Relaxed structures: amorphous Pb50Si26La14W10 oxide

A learned potential made each cell by melting and quenching, and DFT then relaxed it at 0 K.

A cell of the glass, with its volume free (La6O61Pb20Si10W4), relaxed in r2SCAN+rVV10:
101
Lattice="12.0675 0 0 0 12.0675 0 0 0 12.0675" pbc="T T T"
O 9.198 5.354 0.007
O 5.494 1.05 0.456
O 1.75 8.282 0.604
Pb 6.803 5.734 0.708
O 10.938 7.603 1.021
Pb 8.824 8.481 1.085
Pb 2.7 5.021 1.264
La 7.73 1.957 1.386
Pb 10.944 5.498 1.565
O 5.578 10.721 1.626
O 4.877 4.517 1.653
O 8.749 11.734 1.669
Pb 11.528 1.684 1.854
Pb 3.933 1.085 2.21
O 2.418 2.985 2.212
Pb 0.116 9.045 2.205
O 7.293 4.059 2.5
O 9.571 2.228 2.713
Si 5.717 3.916 2.922
O 9.719 9.564 2.87
Si 9.682 11.214 2.923
O 11.205 11.735 2.853
O 9.392 5.854 2.951
O 5.529 2.317 3.125
Pb 6.67 9.673 3.539
Si 1.787 3.12 3.721
O 0.743 7.236 3.732
O 0.236 2.595 3.803
O 1.815 4.735 4.046
O 6.667 7.369 4.062
O 5.449 4.865 4.239
La 9.444 3.838 4.295
O 8.907 11.563 4.348
Pb 9.17 7.33 4.576
O 2.683 2.215 4.712
O 11.274 5.325 5.015
Si 6.384 6.037 4.973
O 2.342 9.583 4.956
W 0.918 6.089 5.083
O 5.159 10.343 5.063
O 7.864 5.403 5.29
Pb 1.184 0.816 5.541
Pb 12.02 9.473 5.552
O 2.501 6.575 5.97
W 3.641 10.187 6.004
Si 9.121 11.338 5.973
O 8.711 9.751 6.234
O 5.658 6.262 6.4
O 0.109 7.247 6.421
O 10.682 11.502 6.417
Pb 6.147 1.303 6.549
O 3.218 11.854 6.457
O 9.613 3.513 6.622
O 0.985 4.508 6.746
Pb 3.896 4.9 6.714
O 8.172 0.284 6.776
O 9.259 7.319 7.234
O 0.958 9.87 7.444
O 1.487 1.861 7.493
La 10.748 5.43 7.456
O 3.928 9.241 7.498
Si 8.805 8.829 7.623
Si 1.096 3.373 7.901
Pb 7.408 4.982 7.907
O 7.218 2.644 8.053
Pb 9.428 2.04 8.194
La 1.769 7.641 8.175
O 5.192 0.657 8.44
O 7.4 8.857 8.393
Pb 11.572 11.098 8.549
O 10.012 9.465 8.555
O 11.747 3.404 8.712
O 3.784 6.418 8.689
Pb 3.114 0.278 9.024
O 2.231 3.919 8.974
O 5.423 4.392 9.005
O 0.095 6.341 9.208
O 9.205 4.229 9.642
La 5.527 8.84 9.554
Si 4.697 5.628 9.777
La 5.966 2.166 10.063
O 3.095 8.833 10.15
O 0.325 9.049 10.19
Pb 10.353 7.917 10.305
O 3.61 2.163 10.363
Si 2.801 3.549 10.461
O 5.694 6.664 10.517
Pb 11.786 4.57 10.629
O 4.695 11.06 10.785
O 3.781 4.819 10.906
Si 8.824 3.996 11.215
W 1.768 9.34 11.244
O 7.441 0.247 11.274
O 7.189 3.79 11.5
O 6.832 9.699 11.479
Pb 9.669 11.82 11.498
O 1.655 3.627 11.58
O 9.896 9.687 11.702
O 1.782 11.025 11.711
O 9.467 2.647 11.847
W 5.999 11.247 11.995

A cell of the glass, with its volume free (La6O61Pb20Si10W4), relaxed in r2SCAN+rVV10:
101
Lattice="11.8165 0 0 0 11.8165 0 0 0 11.8165" pbc="T T T"
La 7.762 6.396 0.275
Pb 7.063 2.49 0.412
O 2.658 8.833 0.621
O 6.904 8.873 0.671
O 2.269 11.468 0.675
La 10.797 4.224 0.799
O 1.041 2.47 0.907
O 0.698 5.833 1.095
O 6.291 4.436 1.241
O 3.62 2.756 1.359
O 3.965 6.058 1.357
Si 2 10.065 1.468
O 9.032 2.377 1.683
O 9.145 5.441 1.779
La 4.743 8.558 1.837
O 0.462 9.975 1.948
Si 5.315 5.439 2.081
Pb 3.92 0.449 2.339
O 6.276 6.762 2.265
Pb 11.576 7.805 2.25
O 11.202 1.107 2.523
Si 0.737 2.112 2.468
Pb 8.179 9.741 2.681
Pb 2.153 5.309 2.834
O 2.989 10.16 2.799
O 6.017 10.445 2.844
Si 9.611 1.483 2.906
O 0.188 3.486 3.129
O 1.845 7.496 3.208
O 8.92 0.067 3.31
O 1.855 1.259 3.286
Pb 8.207 4.43 3.56
O 4.945 4.902 3.587
Pb 0.58 11.276 4.144
O 9.451 2.42 4.246
O 10.195 5.516 4.421
Si 5.603 10.323 4.438
O 4.927 8.807 4.528
Pb 4.105 3.092 4.663
O 8.253 7.621 4.773
O 11.027 8.34 4.885
O 4.509 11.453 4.855
Pb 2.586 8.602 4.959
O 7.009 10.506 5.246
W 9.852 7.062 5.278
Pb 11.451 3.415 5.385
O 2.25 4.075 5.421
O 11.394 0.997 5.578
Pb 5.619 6.449 5.558
La 8.71 0.48 5.842
O 3.286 6.523 5.796
O 7.056 2.033 6.264
O 7.797 4.718 6.307
O 5.231 4.038 6.421
Si 2.281 5.38 6.426
O 0.747 5.937 6.55
O 1.733 11.436 6.545
Si 6.779 3.528 6.794
Pb 3.932 0.409 6.851
O 9.95 6.842 7.064
W 0.317 0.445 7.397
Pb 6.666 9.439 7.375
O 10.404 11.524 7.412
Pb 0.305 7.917 7.632
O 0.643 2.162 7.743
O 2.719 4.915 7.924
O 7.832 11.252 7.941
O 4.79 10.594 8.044
O 5.518 6.786 8.132
O 6.754 3.595 8.437
Pb 8.345 5.559 8.422
O 9.717 3.809 8.57
Pb 0.367 4.299 8.91
La 4.696 4.57 8.973
O 10.256 8.558 9.131
O 0.568 11.555 9.052
Pb 6.61 0.824 9.207
Pb 9.538 11.009 9.539
O 0.453 6.778 9.56
Si 5.354 7.433 9.616
O 8.756 1.488 9.667
Si 9.417 2.947 9.938
O 3.83 7.942 9.881
O 6.415 8.683 9.906
Pb 3.328 10.233 10
O 2.245 1.511 10.542
O 4.622 2.8 10.637
O 5.711 6.198 10.618
W 10.678 7.643 10.632
O 10.892 2.796 10.654
O 2.439 4.412 10.848
O 10.088 5.91 10.817
O 7.382 11.022 10.781
O 8.434 3.781 10.996
Si 6.468 9.774 11.198
La 2.159 6.817 11.33
Pb 0.344 0.553 11.37
W 3.031 2.822 11.485
O 0.224 8.312 11.612
O 4.946 10.229 11.553
O 9.382 8.25 11.737

A cell of the glass, with its volume free (La4O60Pb20Si11W4), relaxed in r2SCAN+rVV10:
99
Lattice="11.8495 0 0 0 11.8495 0 0 0 11.8495" pbc="T T T"
Pb 6.039 4.159 0.152
O 8.324 10.375 0.572
La 4.833 0.637 0.736
O 11.401 8.81 0.707
O 10.412 1.531 0.773
O 7.969 5.9 0.782
Pb 2.265 3.856 1.042
Pb 10.242 5.487 0.994
Pb 4.35 9.108 1.494
O 6.453 2.286 1.583
O 2.999 11.217 1.556
O 6.734 8.5 1.694
O 4.505 4.744 1.779
Si 7.331 10.004 1.804
La 10.317 10.817 1.778
O 0.664 0.614 1.889
Si 11.411 1.868 2.067
O 0.067 3.365 2.127
O 2.914 1.905 2.276
O 6.042 10.943 2.264
Si 2.218 0.445 2.457
O 2.32 5.48 2.913
Pb 7.201 6.543 2.85
Si 3.949 5.561 3.065
O 8.344 10.293 3.084
Si 6.47 2.253 3.192
O 9.414 5.203 3.166
O 10.575 1.31 3.34
O 4.592 7.012 3.284
Pb 1.162 8.377 3.518
O 11.579 6.605 3.601
O 5.173 1.398 3.735
O 11.307 10.049 3.662
O 7.732 1.433 3.827
O 6.583 3.764 3.869
O 9.145 7.726 3.931
O 2.2 0.036 4.055
Si 10.035 6.39 4.083
O 4.188 9.866 4.442
Pb 9.325 2.939 4.504
O 4.239 4.679 4.479
Pb 6.502 11.369 4.463
Pb 1.083 5.118 4.724
Pb 3.402 2.154 4.906
Pb 11.822 11.84 5.071
Si 5.702 4.294 5.171
Pb 9.305 9.586 5.224
O 1.749 7.086 5.456
O 10.056 5.873 5.649
Pb 5.173 7.612 5.734
W 3.154 10.513 5.74
O 1.384 9.996 5.782
O 6.336 5.546 5.928
O 10.219 1.632 6.138
O 5.386 3.039 6.139
O 7.27 8.717 6.216
O 3.736 0.242 6.356
O 10.798 8.285 6.54
Si 10.191 6.853 6.974
O 3.527 9.39 7.091
La 1.221 8.078 7.377
Pb 6.532 1.619 7.537
O 8.684 6.955 7.643
Si 7.479 8.145 7.742
O 8.977 0.064 7.946
W 10.099 1.492 7.936
O 8.465 2.762 7.951
O 11.175 6.141 8.024
O 11.727 0.607 8.093
O 6.04 7.497 8.149
O 10.996 3.18 8.42
Pb 5.394 5.313 8.47
O 2.648 6.615 8.746
O 7.929 9.174 8.895
La 9.242 4.726 9.047
O 2.574 2.235 9.098
O 5.326 2.674 9.068
Pb 1.015 3.972 9.326
Pb 4.875 10.131 9.61
Pb 1.272 0.427 9.827
Si 4.04 2.06 9.845
O 7.19 5.364 9.763
O 0.581 8.396 9.798
Pb 8.207 11.151 10.012
O 4.185 0.452 10.135
O 9.826 1.343 10.058
O 10.322 10.237 10.417
W 2.945 7.034 10.475
O 9.809 7.296 10.638
O 3.199 8.802 10.707
O 4.519 6.254 10.829
W 10.991 8.637 10.821
O 0.363 2.285 10.862
Pb 7.258 7.365 11.011
Si 10.584 2.267 11.14
O 10.011 3.79 11.171
O 4.058 2.703 11.356
O 1.735 6.303 11.533
O 5.408 10.329 11.691

A cell of the glass, with its volume free (La6O60Pb19Si10W4), relaxed in r2SCAN+rVV10:
99
Lattice="11.9459 0 0 0 11.9459 0 0 0 11.9459" pbc="T T T"
Pb 11.094 2.081 0.123
Pb 7.635 5.259 0.145
O 2.334 6.141 0.114
Pb 8.359 10.754 0.225
O 0.423 0.326 0.376
O 2.654 2.643 0.379
O 5.852 3.067 0.451
Pb 2.605 0.527 0.814
O 6.824 0.334 1.091
La 3.774 4.452 1.113
O 8.305 8.88 1.406
O 10.995 8.858 1.413
O 5.78 6.289 1.493
W 6.722 2.045 1.635
O 9.086 6.285 1.678
La 1.176 7.551 1.694
O 8.356 2.739 1.863
Pb 5.339 8.518 1.918
O 11.545 3.413 2.138
O 3.302 7.815 2.325
W 9.665 7.924 2.277
O 1.761 5.062 2.651
O 5.708 2.059 3.083
Si 5.924 5.866 3.089
O 11.122 6.818 3.128
Pb 0.617 10.973 3.149
O 4.593 4.952 3.368
O 7.204 4.997 3.424
O 1.605 2.023 3.47
W 0.853 3.658 3.45
La 9.355 4.31 3.607
O 5.735 7.295 3.896
O 9.24 8.528 3.907
Pb 5.601 11.561 3.976
O 1.188 8.859 4.166
Pb 3.084 6.472 4.258
O 7.76 0.203 4.453
O 10.985 11.133 4.612
O 11.582 4.013 4.709
O 2.409 11.107 4.742
O 8.009 2.825 5.049
O 2.293 4.05 5.082
Si 2.059 9.636 5.328
Pb 11.15 7.212 5.382
Pb 5.849 3.501 5.459
O 9.297 5.708 5.533
O 4.836 0.861 5.61
Si 8.218 1.303 5.566
Pb 8.557 9.991 5.675
O 6.148 10.132 5.721
La 2.583 1.53 5.802
Si 11.04 0.116 5.928
O 9.812 1.166 5.895
O 3.235 8.695 5.947
O 0.428 0.945 6.185
La 5.554 7.993 6.216
O 6.609 5.678 6.301
O 7.926 7.873 6.318
O 1.107 6.063 6.441
Si 8.124 6.278 6.497
Si 2.126 4.78 6.576
O 1.085 9.801 6.668
O 7.456 0.978 6.984
O 3.53 5.538 7.055
O 10.777 11.035 7.238
Pb 5.474 11.667 7.401
O 1.739 3.492 7.497
O 3.061 0.471 7.88
Si 0.111 10.282 7.905
Pb 11.509 2.811 8.02
O 5.73 3.167 7.988
La 1.965 7.723 8.047
O 8.482 6.058 8.091
O 8.924 3.429 8.17
O 10.947 5.046 8.547
Pb 5.392 5.242 8.538
O 6.174 8.698 8.481
Si 9.334 4.866 8.804
O 11.923 8.94 8.769
Pb 7.372 2.106 8.942
O 0.819 11.414 8.888
O 2.979 9.916 8.958
Si 2.482 11.474 9.044
O 1.6 5.836 9.517
O 8.842 9.045 9.797
O 3.554 7.402 9.929
Pb 2.617 2.737 9.963
W 7.155 8.61 9.975
O 0.294 3.144 10.429
O 9.174 4.909 10.414
O 2.86 0.087 10.52
O 3.884 4.786 10.538
Si 2.855 6.061 10.527
Pb 11.637 5.346 10.703
O 6.934 7.031 10.767
Pb 3.602 9.397 11.062
O 6.551 9.899 11.114
Pb 11.734 10.223 11.184
O 1.524 9.151 11.88

A cell of the glass, with its volume free (La6O61Pb20Si10W4), relaxed in r2SCAN+rVV10:
101
Lattice="12.0088 0 0 0 12.0088 0 0 0 12.0088" pbc="T T T"
O 8.725 5.329 0.041
O 8.307 8.715 0.127
O 2.025 2.667 0.314
O 10.004 11.355 0.262
O 4.89 1.232 0.636
O 4.992 10.654 0.613
Pb 6.567 2.916 0.826
La 10.773 9.043 0.791
O 8.138 1.117 1.006
Pb 7.085 7.154 1.085
Pb 0.872 0.36 1.174
Si 4.523 11.956 1.561
O 11.8 4.963 1.68
O 0.76 7.569 1.796
Pb 7.602 10.725 1.813
O 0.547 10.31 1.894
O 2.984 11.86 2.042
Pb 9.598 4.902 2.165
Pb 2.362 9.253 2.333
O 9.814 7.153 2.402
O 2.319 5.199 2.827
W 0.723 6.044 2.791
O 9.781 9.724 2.917
O 5.469 11.838 2.876
Pb 3.151 2.883 3.11
O 7.561 8.336 3.208
O 4.765 6.606 3.322
Si 9.195 8.283 3.399
Pb 10.338 0.12 3.703
O 8.154 11.757 3.797
Pb 6.71 1.511 3.936
O 1.355 2.209 4.155
O 2.062 7.318 4.202
O 11.771 5.968 4.276
W 3.517 6.262 4.518
O 9.268 2.311 4.561
O 4.301 1.736 4.874
O 9.217 5.191 4.871
O 3.492 4.455 4.965
O 9.407 8.153 5.013
Pb 3.997 11.564 4.95
Pb 6.766 6.876 5.071
Si 1.257 1.606 5.637
La 8.059 10.278 5.629
O 1.716 0.025 5.731
W 8.832 3.626 5.666
O 6.406 0.192 5.774
O 6.28 8.856 5.828
O 10.253 11.237 5.766
O 7.088 3.505 5.929
O 4.26 6.876 6.008
Pb 0.446 10.073 5.984
O 11.775 1.849 6.279
Pb 10.44 6.683 6.32
Pb 4.368 3.118 6.625
O 2.181 2.318 6.853
O 2.511 9.203 6.952
O 8.236 6.635 7.127
O 9.666 3.51 7.252
Si 6.14 0.11 7.376
Pb 10.472 0.523 7.655
La 4.983 9.135 7.667
O 4.538 11.79 7.652
Pb 0.38 3.654 7.771
O 6.972 10.776 7.818
O 0.127 11.156 7.91
O 6.592 1.383 8.254
Si 2.126 8.486 8.353
O 0.764 7.661 8.537
La 1.982 0.302 8.56
Si 7.601 6.458 8.599
O 6.905 5.031 8.907
O 6.47 7.617 8.92
O 3.438 7.662 8.892
O 0.266 1.986 9.194
La 8.1 3.04 9.217
O 2.188 9.875 9.328
O 8.791 6.707 9.716
O 3.564 1.77 9.933
O 2.201 4.31 9.966
O 10.219 4.492 10.014
Pb 8.137 9.453 10.047
Pb 4.834 6.31 10.115
O 5.128 10.021 10.124
La 5.609 0.435 10.389
O 9.523 1.592 10.718
Pb 0.92 6.831 10.695
O 6.664 2.453 10.784
Si 9.665 5.826 10.806
Si 1.736 10.027 10.891
O 7.763 11.608 10.88
W 3.092 3.176 11.01
Pb 11.398 2.804 11.12
O 1.629 11.619 11.095
O 0.474 9.091 11.166
O 10.808 6.847 11.331
Si 4.624 9.452 11.545
Si 8.922 0.44 11.725
O 4.46 4.069 11.711
O 2.978 9.344 11.757
O 5.228 7.999 11.874

A cell of the glass, with its volume free (La6O61Pb20Si10W4), relaxed in r2SCAN+rVV10:
101
Lattice="11.9742 0 0 0 11.9742 0 0 0 11.9742" pbc="T T T"
Si 7.346 1.464 0.172
O 10.389 5.518 0.215
O 5.496 9.167 0.242
O 3.413 7.687 0.449
La 5.616 6.679 0.621
O 3.111 10.29 0.749
Pb 4.387 0.352 0.846
Pb 8.176 10.324 0.925
O 8.465 2.247 1.048
O 6.683 0.314 1.13
Pb 10.607 1.173 1.25
Pb 0.455 5.91 1.465
O 7.855 7.087 1.567
O 4.163 4.951 1.84
La 8.933 4.71 1.942
O 1.042 8.43 2.074
Pb 3.16 8.789 2.635
O 9.029 11.649 2.555
O 4.4 2.277 2.828
O 10.818 9.609 2.865
O 6.699 4.031 2.986
O 11.139 4.697 3.005
W 4.916 3.943 3.088
O 5.787 7.145 3.081
O 4.745 11.407 3.106
Pb 1.134 0.425 3.176
O 8.103 9.312 3.238
Si 0.281 9.053 3.346
Pb 7.717 1.426 3.506
O 9.689 2.674 3.535
W 7.557 7.566 3.453
O 0.535 2.56 3.815
O 8.779 6.293 3.849
Si 11.081 3.389 3.979
O 1.306 10.146 4.013
W 9.706 10.726 4.105
O 2.343 6.353 4.423
O 11.128 11.769 4.404
O 0.102 7.906 4.558
W 4.386 0.033 4.719
O 4.325 4.399 4.741
O 2.743 0.721 4.837
O 8.447 11.663 5.118
O 5.585 1.157 5.33
O 7.083 7.768 5.278
La 1.75 4.146 5.45
Si 1.38 7.19 5.406
Pb 4.639 7.431 5.432
O 9.769 9.38 5.351
O 11.189 3.776 5.574
O 4.479 10.422 5.676
Pb 10.391 6.964 6.121
O 2.183 8.328 6.223
O 0.598 6.106 6.33
Pb 11.297 1.742 6.646
Pb 0.977 10.172 6.615
Pb 7.835 10.006 6.653
Pb 5.415 3.863 6.811
O 1.511 2.314 7.044
O 5.275 6.049 7.196
O 7.809 4.705 7.336
Si 4.51 10.244 7.349
O 3.213 4.123 7.394
O 11.236 8.627 7.605
O 4.92 8.706 7.622
Pb 7.22 6.833 7.821
O 3.045 10.734 7.816
O 5.718 11.205 7.845
Si 2.57 2.827 8.188
O 8.271 2.199 8.36
O 9.246 10.331 8.452
O 3.753 1.76 8.581
Si 8.177 3.794 8.636
O 11.098 2.35 8.678
Si 10.607 9.481 8.839
Pb 3.917 6.982 9.038
La 6.055 1.189 9.078
O 11.671 10.668 9.325
O 6.679 3.813 9.491
O 9.257 4.595 9.547
O 1.868 3.319 9.565
La 9.97 0.64 9.697
Pb 2.788 11.695 9.801
O 5.934 7.21 9.994
Pb 6.206 9.55 10.047
O 10.411 8.555 10.199
O 3.75 9.314 10.234
La 11.539 3.935 10.272
O 4.895 11.848 10.573
O 7.815 0.759 10.772
Pb 8.952 6.595 10.924
Si 6.202 4.042 11.041
O 4.737 4.721 11.051
O 10.84 2.089 11.294
Pb 2.942 3.313 11.584
Pb 11.799 9.812 11.551
O 6.119 2.503 11.672
Si 3.873 9.143 11.848
O 7.234 4.91 11.926
O 10.158 11.28 11.918
O 1.205 4.462 11.971
